Relaxed surfaces of TbDy2Pd (Pnma)

Miller indices refer to the conventional cell with roughly a = 7.1 Å, b = 9.7 Å, c = 6.5 Å. A slab's termination, or an adsorbate's site, needn't be the most stable one. Unless it was free, the lattice is the bulk crystal's, which may come from another functional.

A (010) slab (16 Dy, 8 Pd and 8 Tb atoms, net moment 5.3 μB), relaxed in r2SCAN:
32
Lattice="6.4267 0 0 0 7.0098 0 0 0 33.7179" pbc="T T F"
Dy 4.301 1.231 7.877
Dy 5.339 4.736 7.877
Tb 0.932 0.198 9.533
Tb 2.281 3.703 9.533
Pd 5.96 2.705 9.565
Pd 3.68 6.21 9.565
Dy 4.319 1.273 11.409
Dy 5.321 4.778 11.409
Dy 1.139 2.255 12.57
Dy 2.074 5.76 12.57
Pd 2.823 0.793 14.415
Tb 4.072 3.333 14.438
Pd 0.391 4.298 14.415
Tb 5.568 6.838 14.438
Dy 1.138 2.269 16.255
Dy 2.075 5.774 16.255
Dy 4.352 1.236 17.463
Dy 5.289 4.741 17.463
Tb 0.858 0.172 19.28
Pd 6.036 2.712 19.303
Tb 2.355 3.676 19.28
Pd 3.604 6.217 19.303
Dy 4.352 1.25 21.148
Dy 5.288 4.755 21.148
Dy 1.106 2.232 22.309
Dy 2.107 5.737 22.309
Pd 2.747 0.8 24.153
Tb 4.145 3.307 24.185
Pd 0.467 4.305 24.153
Tb 5.495 6.812 24.185
Dy 1.087 2.273 25.841
Dy 2.126 5.778 25.841

A (031) slab (32 Dy, 16 Pd and 16 Tb atoms, net moment 12.4 μB), relaxed in r2SCAN:
64
Lattice="7.0098 0 0 0 21.6164 0 0 0 25.9043" pbc="T T F"
Pd 0.838 6.554 8.174
Pd 2.667 17.362 8.174
Dy 2.213 1.504 8.289
Dy 1.292 12.312 8.289
Tb 3.31 5.304 8.373
Tb 0.195 16.112 8.373
Dy 5.786 0.671 8.62
Dy 2.276 8.905 8.639
Dy 4.728 11.479 8.62
Dy 1.229 19.713 8.639
Tb 6.82 4.082 9.068
Tb 3.695 14.89 9.068
Dy 5.739 8.032 9.201
Dy 4.776 18.84 9.201
Pd 4.277 2.92 9.533
Pd 6.238 13.728 9.533
Pd 0.763 0.813 10.546
Pd 2.741 11.622 10.546
Dy 1.298 6.53 11.089
Tb 0.164 10.513 11.143
Dy 2.207 17.338 11.089
Tb 3.341 21.321 11.143
Dy 2.225 3.144 11.48
Dy 4.734 5.686 11.548
Dy 1.28 13.952 11.48
Dy 5.78 16.494 11.548
Dy 5.737 2.281 11.92
Tb 3.653 9.178 11.852
Dy 4.778 13.089 11.92
Tb 6.862 19.986 11.852
Pd 6.233 8.027 12.279
Pd 4.282 18.835 12.279
Pd 2.728 5.889 13.626
Pd 0.777 16.697 13.626
Dy 1.273 0.826 13.985
Dy 2.232 11.635 13.985
Tb 0.148 4.738 14.052
Tb 3.357 15.546 14.052
Dy 1.229 8.23 14.356
Dy 5.73 10.772 14.424
Dy 2.276 19.038 14.356
Dy 4.785 21.58 14.424
Tb 3.669 3.403 14.762
Dy 4.803 7.385 14.816
Tb 6.846 14.211 14.762
Dy 5.712 18.194 14.816
Pd 6.246 2.294 15.358
Pd 4.268 13.102 15.358
Pd 2.733 0.188 16.371
Pd 0.772 10.996 16.371
Dy 2.234 5.884 16.703
Dy 1.271 16.692 16.703
Tb 3.315 9.834 16.836
Tb 0.19 20.642 16.836
Dy 1.223 2.436 17.284
Dy 5.781 5.01 17.265
Dy 2.281 13.244 17.284
Dy 4.734 15.819 17.265
Tb 6.815 8.612 17.532
Tb 3.7 19.42 17.532
Dy 4.796 1.603 17.615
Dy 5.718 12.411 17.615
Pd 4.343 7.361 17.73
Pd 6.172 18.17 17.73

A (110) slab (16 Dy, 8 Pd and 8 Tb atoms, net moment 9.8 μB), relaxed in r2SCAN:
32
Lattice="6.4267 0 0 0 12.0282 0 0 0 25.4743" pbc="T T F"
Dy 4.035 9.165 7.846
Pd 5.896 11.226 7.952
Tb 5.478 5.862 8.439
Dy 5.395 2.173 8.469
Dy 2.154 3.906 8.577
Tb 2.154 0.157 8.732
Pd 2.721 6.617 8.989
Dy 0.883 8.867 9.233
Pd 3.632 1.639 10.603
Dy 5.286 11.342 10.574
Tb 4.064 7.979 11.091
Dy 4.337 4.316 11.257
Dy 1.139 5.896 11.328
Tb 0.912 2.229 11.443
Pd 0.373 8.547 11.977
Dy 2.06 10.89 12.102
Dy 4.366 1.366 13.373
Pd 6.054 3.708 13.497
Tb 5.515 10.026 14.031
Dy 5.287 6.36 14.146
Dy 2.09 7.94 14.218
Tb 2.363 4.277 14.383
Dy 1.14 0.914 14.9
Pd 2.794 10.616 14.872
Dy 5.543 3.388 16.241
Pd 3.706 5.638 16.486
Tb 4.273 0.07 16.743
Dy 4.273 8.35 16.897
Tb 0.949 6.394 17.035
Dy 1.032 10.083 17.005
Pd 0.531 1.029 17.522
Dy 2.392 3.091 17.629

A (021) slab (24 Dy, 12 Pd and 12 Tb atoms, net moment 7.2 μB), relaxed in r2SCAN:
48
Lattice="7.0098 0 0 0 16.1478 0 0 0 26.6574" pbc="T T F"
Dy 1.266 13.2 7.889
Tb 3.73 15.698 8.091
Dy 4.71 12.426 8.405
Pd 0.822 7.48 8.724
Dy 2.24 9.896 8.778
Pd 6.256 14.933 8.855
Tb 3.307 6.29 9.093
Dy 5.74 9.136 9.489
Dy 2.28 2.472 9.632
Dy 5.724 1.687 10.002
Tb 6.826 5.167 9.979
Pd 2.717 12.926 10.212
Pd 4.288 4.157 10.665
Dy 1.292 15.375 10.695
Tb 0.146 11.918 10.996
Dy 4.78 14.618 11.266
Dy 1.294 7.927 11.585
Tb 3.64 10.714 11.875
Pd 0.749 2.093 11.961
Dy 4.723 7.162 12.175
Dy 2.228 4.601 12.505
Pd 6.227 9.609 12.483
Tb 3.362 1.213 12.842
Dy 5.757 3.823 13.086
Dy 2.253 13.526 13.571
Tb 6.867 16.136 13.815
Pd 2.722 7.74 14.174
Dy 5.733 12.749 14.152
Dy 1.218 10.187 14.483
Pd 4.254 15.256 14.697
Tb 0.135 6.636 14.783
Dy 4.799 9.423 15.072
Dy 1.275 2.731 15.391
Tb 3.651 5.431 15.661
Dy 4.796 1.975 15.962
Pd 0.783 13.192 15.993
Pd 6.222 4.423 16.446
Tb 3.321 12.183 16.679
Dy 2.219 15.663 16.655
Dy 5.785 14.877 17.025
Dy 2.235 8.213 17.169
Tb 6.812 11.059 17.565
Pd 2.751 2.416 17.802
Dy 5.744 7.454 17.88
Pd 4.327 9.869 17.933
Dy 1.205 4.924 18.252
Tb 0.225 1.651 18.566
Dy 4.771 4.149 18.769
